Relaxed structures from a DFT study of the aqueous cleavage of the Si-Br bond of Si(SiH3)3-Br (a cluster model of silicon after a halogen's etch) by water (helped by F⁻); 3 further explicit waters

They can include metastable forms and fragments. Learned potentials proposed many of the starting structures.

The reactants' complex (1 Br, 1 F, 17 H, 4 O and 4 Si atoms, charge -1, singlet), relaxed in B3LYP-D4 in a continuum of water:
27
pbc="F F F"
Si 2.112 -1.58 1.87
Si 1.575 0.552 1.054
Si -0.016 1.754 2.288
Si 1.449 0.749 -1.282
Br 3.617 1.642 1.538
O -2.249 -1.317 -2.766
F -2.664 0.368 -0.765
O -0.305 -2.802 -1.238
O -2.375 2.85 -1.456
O -0.742 -0.69 0.489
H 2.721 -1.436 3.219
H 0.934 -2.476 1.973
H 3.114 -2.204 0.966
H -0.751 0.838 3.199
H 0.644 2.803 3.11
H -0.986 2.409 1.375
H 1.704 -0.572 -1.913
H 0.114 1.234 -1.707
H 2.479 1.706 -1.764
H -2.441 -0.661 -2.048
H -1.571 -1.899 -2.365
H 0.585 -2.698 -1.608
H -0.391 -2.071 -0.579
H -1.443 2.936 -1.704
H -2.474 1.893 -1.19
H -1.517 -0.232 0.022
H -1.123 -1.097 1.282

The products' complex (1 Br, 1 F, 17 H, 4 O and 4 Si atoms, charge -1, singlet), relaxed in B3LYP-D4 in a continuum of water:
27
pbc="F F F"
Si -1.352 1.777 -1.159
Si -1.06 0.778 0.953
Si -3.174 0.283 1.86
Si 0.087 2.272 2.354
Br -0.933 -2.834 -1.254
O 2.537 -0.75 0.283
F 2.746 0.581 -1.691
O 2.309 -3.302 -0.621
O -0.104 -0.603 0.884
O 0.815 -0.721 -3.262
H -2.071 0.88 -2.101
H -0.051 2.162 -1.764
H -2.167 3.009 -0.973
H -3.97 1.536 1.969
H -3.917 -0.673 0.995
H -3.045 -0.316 3.216
H -0.693 3.533 2.468
H 1.429 2.59 1.797
H 0.265 1.698 3.714
H 2.668 0.011 -0.818
H 1.603 -0.624 0.59
H 1.356 -3.27 -0.865
H 2.773 -3.444 -1.461
H -0.398 -1.322 0.265
H 2.553 -1.694 -0.031
H 1.471 -0.258 -2.704
H 0.323 -1.301 -2.646

An intermediate (1 Br, 1 F, 17 H, 4 O and 4 Si atoms, charge -1, singlet), relaxed in B3LYP-D4 in a continuum of water:
27
pbc="F F F"
Si 1.91 0.419 1.097
Si -0.415 0.674 1.19
Si -1.259 2.838 0.912
Si -1.571 -0.722 2.669
Br 0.359 1.871 3.744
O -0.932 -0.055 -0.391
F 1.436 -0.356 -3.62
O -0.108 1.147 -2.413
O 1.654 -2.561 -2.389
O -0.325 -2.519 -0.605
H 2.415 -0.439 2.2
H 2.612 1.727 1.135
H 2.287 -0.248 -0.185
H -2.277 3.157 1.944
H -1.927 2.955 -0.419
H -0.178 3.854 0.955
H -2.553 0.042 3.478
H -0.642 -1.444 3.574
H -2.333 -1.751 1.901
H -0.614 0.442 -1.271
H -0.733 -1.06 -0.509
H 0.527 0.53 -2.944
H -0.826 1.389 -3.016
H 1.601 -1.678 -2.881
H 2.51 -2.551 -1.935
H -1.037 -3.082 -0.944
H 0.417 -2.577 -1.277
